Relaxed structures: Cd3Nb on amorphous SiO2

The learned potential PET-MAD made the oxide and the electrode by melting and quenching. DFT then relaxed the atoms toward forces of 0.1 eV/Å.

A periodic stack of oxide and electrode (Cd44Nb15O68Si34), relaxed in r2SCAN:
161
Lattice="10.5 0 0 0 10.5 0 0 0 26.5444" pbc="T T T"
O 1.083 3.18 0.011
Si 4.648 1.044 0.105
Si 1.496 7.28 0.184
O 1.016 5.735 0.348
O 5.775 7.647 0.262
O 3.215 1.712 0.384
Si 4.311 8.4 0.416
O 8.28 8.758 0.409
O 7.546 3.154 0.653
Si 2.03 2.522 1.118
Si 7.161 7.855 1.122
O 5.693 1.361 1.291
O 1.089 8.273 1.405
O 7.929 6.505 1.659
Si 7.054 2.065 1.819
O 1.031 1.555 1.935
O 3.964 8.55 1.982
O 8.149 0.902 2.179
O 2.684 3.584 2.167
O 6.636 8.617 2.44
Si 0.829 8.827 2.929
O 9.751 9.321 2.948
Si 5.135 8.722 3.044
Si 8.231 6.131 3.204
O 6.676 2.74 3.261
Si 8.828 0.095 3.444
Si 0.988 1.177 3.509
O 1.612 10.153 3.506
O 9.423 5.055 3.669
O 5.107 10.162 3.748
Si 2.793 3.579 3.793
O 1.424 7.599 3.828
O 6.857 5.646 3.92
O 4.908 7.503 4.048
O 9.963 1.104 4.076
O 1.799 2.359 4.297
O 4.276 3.168 4.266
O 2.468 5.089 4.318
O 8.875 7.255 4.257
Si 5.792 2.762 4.637
O 7.671 10.21 4.552
Si 1.973 6.525 4.916
Si 6.097 10.317 5.035
Si 9.577 5.985 5.075
O 5.85 1.356 5.477
Si 6.844 5.38 5.541
O 6.364 3.847 5.703
O 0.553 6.162 5.705
Si 4.821 7.583 5.651
O 3.189 7.206 5.84
O 5.517 9.075 6.008
O 8.388 5.525 6.117
O 5.786 6.411 6.24
Cd 0.344 2.682 7.288
Cd 3.18 2.471 7.791
Cd 10.157 10.382 7.952
Cd 8.169 2.142 8.16
Cd 2.004 7.851 8.402
Cd 1.497 4.882 8.693
Cd 7.379 9.827 8.745
Cd 9.532 7.743 9.136
Cd 2.208 0.181 9.326
Cd 6.366 4.09 9.621
Cd 5.341 1.21 9.699
Cd 4.502 8.885 9.689
Cd 3.911 6.013 9.819
Cd 9.531 4.845 10.214
Cd 6.553 6.906 10.519
Cd 3.581 3.307 10.693
Cd 0.803 2.151 10.921
Cd 8.346 2.324 11.11
Cd 1.174 8.545 11.279
Cd 9.433 10.199 11.316
Nb 1.578 5.277 11.715
Cd 6.623 9.696 11.714
Nb 9.069 7.158 11.938
Cd 3.269 0.319 12.078
Cd 3.668 7.674 12.243
Cd 7.313 4.564 12.614
Cd 5.38 2.191 12.693
Nb 10.287 3.86 13.122
Cd 4.365 4.963 13.058
Nb 2.223 2.901 13.384
Nb 6.368 7.308 13.449
Nb 0.693 6.956 13.617
Cd 7.839 1.161 13.696
Cd 0.191 0.899 14.046
Nb 8.861 8.856 13.989
Cd 2.086 9.278 14.279
Nb 5.348 9.801 14.348
Cd 8.801 6.026 14.754
Nb 1.385 5.035 14.982
Nb 3.362 1.208 15.118
Nb 3.977 7.1 15.069
Cd 8.809 3.292 15.604
Cd 6.304 5.197 15.607
Cd 6.041 2.288 15.702
Nb 6.95 8.308 15.915
Nb 1.239 2.666 16.179
Cd 3.762 4.187 16.316
Cd 8.778 0.213 16.42
Nb 3.902 9.432 16.597
Nb 2.191 6.995 16.744
Cd 9.872 7.88 16.753
Cd 1.143 10.213 16.944
Cd 0.12 5.019 17.742
Cd 5.068 6.937 17.803
Cd 6.32 0.086 17.864
Cd 3.812 1.66 17.9
Cd 7.854 6.095 18.112
Cd 9.688 2.304 18.327
Cd 6.943 3.256 18.474
O 2.598 9.483 20.376
O 2.619 1.833 20.566
O 3.885 4.321 20.614
O 7.093 0.19 20.707
O 4.269 7.079 20.744
O 9.194 8.874 20.84
Si 3.775 8.61 21.133
Si 2.205 0.379 21.185
O 4.863 9.828 21.248
O 0.594 0.327 21.305
O 5.061 2.059 21.259
Si 3.647 2.867 21.337
Si 5.769 0.651 21.556
Si 4.176 5.635 21.563
Si 7.86 9.528 21.555
Si 10.135 9.7 21.931
O 6.796 8.482 22.215
O 5.473 5.171 22.5
O 2.895 5.716 22.573
O 3.192 8.333 22.628
O 2.934 0.382 22.665
O 8.809 10.326 22.663
O 3.066 3.17 22.84
O 0.436 8.797 22.997
O 6.363 0.85 23.066
Si 3.348 9.604 23.612
Si 2.809 4.548 23.704
Si 6.184 8.393 23.739
O 4.93 9.443 24.041
Si 5.533 5.393 24.154
O 5.528 7.003 24.161
O 7.68 2.663 24.549
O 1.388 4.631 24.475
Si 6.69 1.383 24.553
O 7.561 8.547 24.558
Si 0.678 9.035 24.582
O 4.111 4.773 24.692
O 2.185 9.66 24.755
O 6.765 4.905 25.125
O 9.925 9.867 25.2
O 5.258 1.669 25.275
O 0.691 7.645 25.37
O 7.474 0.368 25.546
Si 8.369 9.537 25.54
Si 7.873 3.804 25.696
O 9.407 4.413 25.69
Si 0.544 4.529 25.881
O 3.097 7.489 26.39
O 4.444 9.942 26.489

A periodic stack of oxide and electrode (Cd44Nb15O68Si34), relaxed in r2SCAN:
161
Lattice="10.5 0 0 0 10.5 0 0 0 27.4381" pbc="T T T"
O 1.593 6.681 0.165
O 3.913 0.844 0.299
O 2.895 4.42 0.764
O 5.526 9.364 1.027
Si 6.918 8.567 1.162
O 10.237 8.296 1.266
Si 4.52 0.022 1.53
Si 0.728 7.041 1.495
O 8.057 9.633 1.544
O 10.408 5.667 1.81
O 10.269 0.382 2.015
O 1.877 2.161 1.953
O 3.248 9.71 2.141
Si 2.665 3.591 2.163
Si 9.53 9.45 2.175
O 6.77 7.397 2.309
O 5.28 1.11 2.463
Si 0.513 1.646 2.71
O 1.693 7.565 2.705
O 10.102 3.022 2.78
O 4.049 3.329 2.928
Si 0.112 4.568 3.002
O 4.229 7.365 3.011
Si 2.995 8.428 3.096
O 1.73 4.467 3.164
Si 5.717 7.743 3.489
Si 4.857 2.123 3.659
O 9.356 8.908 3.703
O 5.875 9.371 3.797
O 0.893 1.025 4.162
O 9.905 5.244 4.245
O 6.038 2.832 4.498
O 3.915 1.221 4.636
O 2.944 9.076 4.58
O 5.966 7.416 5.093
O 7.506 4.996 5.338
Si 9.146 8.777 5.313
Si 6.131 9.064 5.406
Si 3.51 10.361 5.421
Si 9.028 5.543 5.555
Si 0.72 0.626 5.727
Si 6.849 3.52 5.752
O 9.172 7.188 5.769
O 7.674 9.365 5.797
O 10.264 9.794 5.945
O 8.155 2.565 6.002
O 4.902 9.832 6.168
O 2.215 0.273 6.323
O 0.171 1.977 6.41
O 9.698 4.564 6.705
Si 9.429 2.904 6.989
O 5.975 3.65 7.095
Cd 4.174 6.53 7.361
Cd 3.87 3.62 8
Cd 1.633 5.402 8.09
Cd 7.543 10.23 8.864
Cd 5.638 8.198 9.052
Cd 6.92 3.955 9.216
Cd 9.408 1.838 9.31
Cd 0.176 7.315 9.625
Cd 9.846 4.616 9.846
Cd 1.954 2.334 9.892
Cd 0.847 10.118 9.959
Cd 3.001 7.896 10.211
Cd 4.073 0.175 10.324
Cd 7.787 6.603 10.307
Cd 4.712 2.87 10.827
Cd 5.147 5.879 11.039
Cd 7.881 1.135 11.614
Cd 9.014 8.771 11.607
Cd 2.115 4.836 11.986
Cd 5.823 8.952 11.959
Cd 10.271 3.034 12.213
Nb 7.158 3.986 12.364
Cd 9.624 5.838 12.524
Cd 1.193 8.003 12.462
Cd 2.478 2.172 13.049
Cd 3.223 9.962 13.025
Nb 5.557 1.366 13.328
Cd 3.744 6.94 13.296
Nb 4.697 4.14 13.417
Cd 0.273 0.243 13.618
Nb 6.856 6.613 13.618
Nb 7.768 9.778 13.941
Cd 8.553 2.188 14.345
Nb 9.609 8.021 14.573
Cd 1.276 5.98 14.772
Nb 5.168 8.854 14.922
Nb 8.594 5.388 15.213
Nb 4.074 1.179 15.431
Nb 6.276 3.818 15.383
Cd 2.027 9.007 15.448
Cd 3.089 3.983 15.848
Nb 5.288 6.326 15.893
Cd 0.93 2.007 15.978
Nb 6.623 0.762 16.081
Nb 9.355 10.254 16.217
Nb 7.442 8.163 16.405
Cd 8.673 2.758 17.108
Cd 0.324 4.777 17.242
Nb 4.614 9.7 17.387
Cd 10.234 7.639 17.46
Cd 2.667 6.911 17.587
Cd 7.431 5.329 17.815
Cd 1.353 10.152 17.994
Cd 3.193 1.92 18.166
Cd 4.515 4.65 18.3
Cd 6.023 2.264 18.397
Cd 7.481 10.081 18.586
Cd 5.723 7.494 18.863
Cd 3.519 9.197 19.92
O 0.391 3.772 20.251
O 2.63 2.78 21.268
O 8.708 4.935 21.312
O 6.222 6.318 21.266
O 5.117 1.513 21.358
Si 1.024 2.74 21.408
O 0.524 1.198 21.476
Si 10.317 4.768 21.455
O 0.297 8.939 21.495
O 0.415 6.261 21.762
Si 4.107 2.733 21.887
O 4.836 4.156 21.891
Si 7.716 6.053 21.951
O 8.589 7.408 22.043
Si 10.201 7.629 22.272
Si 0.42 10.34 22.357
Si 5.491 5.474 22.527
O 0.406 3.721 22.591
Si 5.084 0.85 22.87
O 4.35 9.904 22.967
O 9.535 10.325 23.236
O 6.971 5.364 23.267
O 1.736 10.196 23.301
O 4.047 2.048 23.389
O 4.381 6.128 23.47
O 6.474 0.888 23.687
O 10.344 7.974 23.882
Si 3.092 9.663 24.003
O 2.999 8.099 24.404
Si 9.405 9.207 24.443
O 7.963 8.508 24.681
O 0.205 2.105 24.769
Si 4.053 6.94 24.84
Si 6.613 1.025 25.315
O 5.448 7.641 25.29
O 3.45 10.485 25.331
O 8.096 1.597 25.673
O 9.84 10.128 25.729
Si 9.695 1.272 25.805
O 5.329 1.878 25.836
Si 6.74 8.491 25.753
O 3.412 5.924 25.941
Si 1.07 2.769 26.037
O 6.392 10.057 25.95
O 2.622 2.329 26.054
Si 3.839 1.285 26.212
O 1.177 4.386 26.227
Si 2.284 5.341 26.989
O 0.001 1.987 27.074
O 7.231 7.883 27.168

A periodic stack of oxide and electrode (Cd44Nb15O68Si34), relaxed in r2SCAN:
161
Lattice="10.5 0 0 0 10.5 0 0 0 27.6368" pbc="T T T"
Si 1.806 5.788 0.118
O 10.02 2.496 0.471
Si 0.522 9.982 0.461
O 0.245 5.929 0.577
Si 9.72 7.197 0.598
O 0.047 8.531 0.941
O 5.17 8.857 1.235
O 2.672 4.989 1.255
Si 2.82 3.361 1.405
O 0.575 0.467 1.737
O 8.545 7.098 1.694
Si 0.133 2.021 1.912
O 4.103 2.754 2.166
O 1.476 2.878 2.179
O 5.893 0.703 2.407
Si 5.657 9.579 2.594
Si 5.143 1.976 3.128
O 9.514 2.18 3.077
O 7.056 8.852 3.094
Si 8.189 7.662 3.166
O 4.345 9.411 3.559
O 6.075 3.156 3.748
O 9.624 8.009 3.908
O 7.601 6.394 3.977
O 2.009 0.463 4.369
O 4.442 1.292 4.425
Si 9.266 2.677 4.614
O 9.291 4.309 4.566
Si 3.56 10.429 4.57
O 3.411 4.858 4.717
O 1.097 6.196 4.906
Si 8.327 5.502 5.115
Si 10.467 7.366 5.169
Si 6.481 3.337 5.322
O 10.487 2.02 5.445
O 7.816 2.326 5.354
Si 1.428 1.294 5.683
Si 2.52 5.911 5.664
O 7.082 4.764 5.84
O 2.53 2.474 5.942
O 0.751 8.55 5.918
Si 3.518 3.733 5.952
O 9.273 6.53 5.98
O 3.492 9.706 6.004
O 5.077 3.262 6.187
O 3.005 7.325 6.253
Si 2.222 8.853 6.712
O 2.734 4.828 6.947
O 1.379 0.309 6.957
Cd 4.561 6.97 8.393
Cd 8.01 1.192 8.635
Cd 10.298 3.301 8.739
Cd 9.469 6.245 8.835
Cd 9.735 9.377 8.812
Cd 1.961 1.096 9.009
Cd 6.953 8.595 8.95
Cd 1.977 8.614 9.268
Cd 4.503 10.137 9.263
Cd 7.626 3.974 9.703
Cd 1.861 5.527 9.669
Cd 5.741 1.807 10.638
Cd 4.563 5.192 10.615
Cd 1.531 2.966 11.038
Cd 0.131 7.39 11.269
Cd 7.471 6.598 11.52
Cd 0.543 10.486 11.463
Cd 8.426 9.394 11.622
Cd 5.663 8.987 11.658
Cd 8.637 1.738 11.907
Cd 2.948 8.016 11.894
Nb 3.347 0.483 11.999
Cd 9.661 4.478 12.266
Nb 6.716 3.964 12.446
Nb 4.032 3.171 12.719
Nb 2.002 5.238 12.821
Nb 4.884 6.143 13.346
Nb 5.965 1.006 13.54
Nb 1.435 1.942 13.789
Cd 10 7.421 14.049
Cd 7.202 8.494 14.178
Nb 4.391 9.255 14.202
Nb 1.783 9.845 14.189
Cd 9.441 10.499 14.378
Nb 7.646 5.525 14.487
Cd 8.384 2.662 14.71
Nb 2.483 7.149 14.695
Nb 5.669 3.744 15.03
Nb 3.83 1.42 15.065
Nb 2.942 4.302 15.075
Cd 0.094 4.656 15.113
Nb 5.284 6.576 15.85
Cd 1.1 1.075 16.555
Cd 0.348 8.4 16.603
Cd 5.972 9.575 16.634
Cd 8.1 7.464 16.763
Cd 3.12 9.23 16.839
Cd 6.505 1.753 16.933
Cd 7.348 4.625 17.292
Cd 8.745 10.41 17.412
Cd 9.563 2.834 17.482
Cd 2.426 6.266 17.472
Cd 4.522 3.92 17.698
Cd 10.065 5.701 18.124
Cd 3.565 1.249 18.346
Cd 1.683 3.617 18.374
Cd 4.956 7.637 18.724
Cd 7.593 6.622 19.63
Cd 5.081 5.137 20.163
O 6.859 1.82 20.405
O 9.303 0.214 20.971
O 9.215 2.89 20.969
Si 8.339 1.53 21.156
O 9.848 7.962 21.317
O 10.429 5.268 21.622
O 4.949 0.518 21.733
Si 6.065 1.7 21.871
Si 9.567 9.44 21.993
Si 9.686 3.895 22.14
Si 10.425 6.764 22.292
O 7.536 1.406 22.595
O 8.154 9.281 22.73
O 1.399 7.273 22.763
O 3.047 9.37 22.826
O 5.372 2.801 22.88
O 0.369 9.666 22.976
O 0.137 2.994 23.11
O 8.427 4.381 23.075
Si 4.341 10.296 23.076
Si 1.667 8.745 23.424
O 9.478 6.678 23.62
O 5.614 9.477 23.643
Si 7.196 9.412 24.002
O 3.919 0.996 24.096
Si 8.86 5.344 24.329
Si 4.769 2.37 24.353
Si 0.077 3.089 24.732
O 7.382 8.067 24.818
O 7.646 0.134 24.945
O 3.888 3.531 25.039
O 1.82 8.585 25.032
O 10.092 4.602 25.085
O 1.502 2.669 25.318
O 5.898 2.015 25.445
O 9.527 2.111 25.44
O 7.663 5.639 25.373
Si 6.796 0.861 26.108
Si 2.645 3.496 26.08
Si 7.572 7.116 26.067
O 4.114 8.65 26.35
O 2.07 4.972 26.376
Si 2.521 8.583 26.501
O 8.995 7.339 26.799
O 6.02 10.189 26.869
O 9.951 0.087 27.047
Si 9.341 1.583 26.95
O 6.343 7.439 27.061
O 7.753 1.554 27.199
Si 5.42 8.764 27.288
O 2.28 7.276 27.41
O 1.955 9.84 27.354
O 2.952 2.793 27.51

A periodic stack of oxide and electrode (Cd44Nb15O68Si34), relaxed in r2SCAN:
161
Lattice="10.5 0 0 0 10.5 0 0 0 26.7054" pbc="T T T"
Si 7.92 4.288 0.197
O 6.648 5.286 0.151
Si 5.111 5.694 0.467
O 3.219 2.328 0.746
O 0.662 3.079 0.667
O 9.286 5.017 0.667
O 9.173 9.772 1.053
O 7.693 3.079 1.254
O 1.297 5.579 1.256
O 4.968 7.084 1.294
Si 3.95 8.34 1.307
Si 0.132 4.453 1.36
O 4.497 4.546 1.415
Si 4.102 3.061 1.872
O 2.514 7.864 1.879
O 10.355 7.622 1.997
O 5.432 2.166 2.051
Si 1.286 6.889 2.22
O 4.564 9.512 2.223
Si 9.695 9.036 2.395
Si 6.912 2.564 2.575
O 10.343 4.254 2.952
O 3.178 3.211 3.188
O 0.371 9.785 3.218
O 7.776 1.381 3.316
O 8.389 8.956 3.344
O 6.678 3.711 3.718
O 7.624 6.444 3.715
O 1.057 1.665 3.809
O 1.297 6.326 3.752
Si 4.846 9.682 3.789
O 5.279 0.691 4.204
Si 7.436 8.006 4.209
Si 2.186 2.703 4.343
Si 0.452 5.027 4.258
O 5.945 8.586 4.251
Si 0.525 0.285 4.475
O 3.454 9.545 4.603
Si 8.22 1.217 4.895
O 1.448 3.988 5.011
O 9.573 0.437 5.125
O 9.729 5.494 5.214
Si 8.217 6.049 5.215
Si 6.935 3.57 5.322
O 3.042 1.819 5.384
O 8.32 2.729 5.476
Si 3.058 0.205 5.702
O 8.033 7.614 5.723
O 1.462 10.345 5.745
O 7.119 0.456 5.848
Si 5.599 1.053 5.777
O 5.736 2.673 5.984
O 7.197 5.025 5.957
O 4.444 0.269 6.639
Cd 2.354 4.453 8.419
Cd 8.507 0.403 8.469
Cd 0.283 2.258 8.478
Cd 7.68 8.258 8.528
Cd 0.758 9.482 8.851
Cd 4.916 3.153 9.212
Cd 2.88 1.03 9.296
Cd 7.366 5.533 9.598
Cd 10.288 4.824 9.79
Cd 4.48 5.903 9.851
Cd 8.089 2.735 10.092
Cd 1.927 7.031 10.152
Cd 5.847 0.89 10.907
Cd 9.395 7.362 11.029
Cd 3.793 9.209 11.083
Cd 6.389 7.727 11.222
Cd 9.503 10.442 11.174
Cd 0.138 2.639 11.79
Cd 3.171 3.747 11.881
Nb 6.05 4.065 11.92
Cd 2.535 0.982 12.156
Nb 8.505 4.813 12.28
Cd 1.014 5.444 12.584
Nb 3.839 6.722 12.62
Cd 1.043 8.542 12.579
Nb 7.867 1.692 12.956
Nb 8.432 8.882 13.334
Nb 5.822 9.553 13.438
Nb 5.2 1.739 13.685
Nb 6.597 6.452 13.819
Cd 0.083 0.544 13.945
Nb 4.55 4.665 14.301
Cd 2.853 9.774 14.407
Cd 2.447 2.504 14.611
Cd 10.166 3.338 14.607
Nb 7.31 3.646 14.625
Cd 9.449 6.329 14.631
Cd 1.876 6.773 14.955
Nb 7.853 0.52 15.297
Nb 4.601 7.562 15.345
Nb 7.46 8.36 15.68
Cd 10.466 8.818 15.724
Nb 5.169 10.145 16.067
Cd 4.947 2.704 16.475
Cd 6.45 5.566 16.646
Cd 10.279 1.101 16.949
Cd 9.174 4.663 17.044
Cd 3.532 5.408 17.064
Cd 1.466 3.48 17.18
Nb 2.947 8.463 17.246
Cd 2.669 0.847 17.383
Cd 7.576 2.369 17.629
Cd 0.878 6.282 17.961
Cd 8.061 10.022 18.106
Cd 5.673 8.085 18.175
Cd 8.631 7.185 18.338
Cd 0.485 9.113 18.667
Cd 5.341 0.628 18.787
O 5.337 4.324 19.694
Cd 3.114 7.285 19.778
O 3.018 2.509 20.66
O 7.915 3.554 20.666
Si 4.145 3.748 20.723
O 0.239 3.535 20.778
Si 6.477 4.306 20.933
O 2.856 4.808 20.952
O 9.399 1.337 21.2
Si 1.813 3.52 21.25
O 0.307 9.427 21.281
Si 9.289 2.958 21.35
O 6.792 5.812 21.473
O 8.988 7.259 21.583
O 5.323 3.586 21.901
Si 10.105 0.214 22.104
Si 9.966 8.356 22.241
Si 7.75 6.65 22.47
O 1.704 3.282 22.849
O 9.079 3.238 22.929
O 9.141 9.645 22.91
O 0.598 0.89 23.185
O 7.105 7.935 23.206
O 0.35 7.579 23.348
O 2.597 5.518 23.648
O 8.301 5.668 23.62
Si 1.63 4.3 24.084
Si 9.049 4.329 24.118
O 3.714 7.786 24.154
O 5.428 9.788 24.299
O 0.095 4.685 24.434
Si 6.758 8.807 24.522
Si 0.862 0.431 24.722
O 1.519 9.46 24.708
Si 3.108 6.456 24.841
Si 0.776 8.027 24.858
Si 4.576 8.694 25.169
O 8.246 3.749 25.396
O 7.808 9.609 25.405
O 1.826 1.383 25.541
O 2.301 3.828 25.465
O 5.938 7.825 25.547
O 9.982 0.408 25.552
O 1.74 6.962 25.577
O 4.17 5.797 25.85
O 9.969 8.239 25.774
Si 9.216 9.627 26.156
Si 1.974 2.651 26.508
O 3.776 9 26.533

A periodic stack of oxide and electrode (Cd44Nb15O68Si34), relaxed in r2SCAN:
161
Lattice="10.5 0 0 0 10.5 0 0 0 27.5178" pbc="T T T"
Si 0.373 6.09 0.35
O 1.058 1.815 0.382
Si 0.083 3.121 0.614
O 4.301 8.104 0.841
O 7.056 9.756 0.772
O 0.544 4.613 1.015
O 0.57 9.764 0.98
Si 5.12 5.103 1.413
O 0.026 7.215 1.471
O 6.378 6.192 1.576
O 9.512 2.71 1.771
O 3.697 5.792 1.77
Si 0.704 8.569 2.084
Si 3.668 7.399 2.152
O 2.227 8.098 2.424
Si 7.052 9.98 2.351
O 5.611 0.243 2.546
O 5.734 4.185 2.65
O 8.476 0.2 2.706
O 8.421 4.848 2.752
Si 6.909 5.337 2.886
Si 9.195 3.5 3.155
O 6.991 8.655 3.284
O 10.47 9.162 3.427
O 4.591 7.553 3.463
Si 9.689 0.057 3.801
O 0.341 1.243 3.923
O 0.083 3.828 3.926
Si 4.926 0.56 3.965
O 3.679 1.574 4.068
O 8.285 2.662 4.215
O 6.748 6.207 4.221
Si 6.05 7.679 4.183
O 6.175 1.187 4.789
Si 0.581 2.601 4.876
O 4.433 9.79 4.851
O 8.903 0.246 5.242
O 2.046 2.998 5.402
Si 3.163 1.822 5.632
Si 8.578 1.827 5.606
O 6.006 8.099 5.741
O 10.01 2.444 6.125
Si 4.903 9.188 6.335
O 2.445 0.64 6.37
Si 5.93 1.424 6.372
O 4.546 2.294 6.469
O 7.413 2.043 6.74
O 5.733 10.468 7.065
Cd 1.371 9.557 7.216
Cd 3.853 5.118 8.028
Cd 10.06 7.574 8.244
Cd 3.691 8.087 8.291
Cd 8.095 5.098 8.527
Cd 0.121 3.825 9.141
Cd 5.77 3.872 9.725
Cd 1.776 6.276 9.664
Cd 5.977 6.727 9.799
Cd 6.03 9.589 9.868
Cd 7.51 1.562 10.011
Cd 2.936 3.046 10.113
Cd 1.3 9.219 10.164
Cd 8.911 9.584 10.168
Cd 3.712 0.503 10.821
Nb 9.094 6.509 10.852
Cd 0.281 1.443 11.233
Nb 3.823 7.967 11.272
Nb 8.599 3.835 11.46
Nb 0.917 4.407 11.861
Nb 3.698 5.218 11.864
Nb 5.481 2.838 12.325
Nb 6.296 5.473 12.438
Nb 1.26 7.165 12.391
Cd 6.933 8.247 12.483
Cd 8.113 1.112 12.851
Cd 9.614 9.046 12.931
Cd 1.963 9.979 12.904
Nb 2.818 2.503 13.109
Cd 5.034 10.223 13.199
Nb 9.222 5.889 13.308
Nb 0.1 2.903 13.78
Nb 4.112 7.303 13.802
Nb 1.825 5.383 14.323
Cd 7.567 3.559 14.376
Nb 4.696 4.38 14.526
Cd 6.743 6.519 15.197
Cd 7.576 9.913 15.225
Cd 5.078 1.596 15.295
Cd 1.346 0.64 15.378
Cd 1.807 8.23 15.432
Cd 9.496 7.635 15.603
Cd 9.167 1.754 16.045
Cd 9.834 4.607 15.983
Cd 4.823 9.138 15.997
Cd 2.361 3.218 16.05
Nb 3.877 6.23 16.39
Cd 6.032 4.02 17.087
Cd 1.184 6.006 17.51
Cd 0.152 9.622 17.614
Cd 7.316 1.122 18.024
Cd 6.063 7.129 18.127
Cd 2.507 0.896 18.208
Cd 8.715 6.1 18.179
Cd 3.005 8.314 18.318
Cd 3.454 4.367 18.584
Cd 8.274 8.881 18.948
Cd 4.919 2.097 19.302
Cd 5.33 9.777 19.278
O 8.53 4.332 20.336
O 0.456 2.878 20.749
O 0.412 5.616 20.715
Si 10.071 4.223 20.988
O 1.648 0.461 21.729
O 1.663 8.089 21.751
Si 7.916 4.621 21.885
Si 1.094 6.528 21.94
Si 0.739 1.824 21.992
O 7.804 6.225 22.078
O 8.754 8.658 22.06
O 9.748 1.094 22.176
O 6.574 3.878 22.384
O 2.234 5.477 22.448
O 9.38 4.147 22.511
Si 1.542 9.537 22.579
Si 9.226 10.116 22.719
O 10.351 6.715 22.937
Si 8.815 7.222 22.88
O 1.506 2.865 23.077
O 4.023 3.639 23.257
Si 2.486 4.179 23.428
O 0.113 9.586 23.389
O 7.833 10.437 23.445
Si 5.59 3.36 23.605
O 5.924 1.775 23.849
O 2.585 9.689 23.805
O 8.382 7.13 24.427
Si 7.201 0.988 24.476
O 8.386 2.049 24.827
O 2.272 4.917 24.894
O 5.948 4.139 24.957
O 1.682 7.666 25.074
Si 2.113 9.245 25.306
Si 2.412 6.334 25.712
O 6.908 0.166 25.836
O 3.968 6.735 25.966
Si 8.466 6.838 26.022
O 1.036 10.264 25.996
O 5.876 8.392 26.301
O 3.401 9.296 26.266
Si 8.702 2.273 26.398
O 7.347 5.725 26.411
Si 6.505 4.344 26.459
O 9.832 6.222 26.635
O 8.37 8.354 26.608
O 9.888 3.326 26.667
Si 4.382 8.107 26.753
Si 7.092 9.336 26.762
O 9.323 0.857 27.018
O 7.353 3.027 26.955
O 1.829 6.287 27.211
Si 0.387 0.402 27.358
O 5.224 4.448 27.463
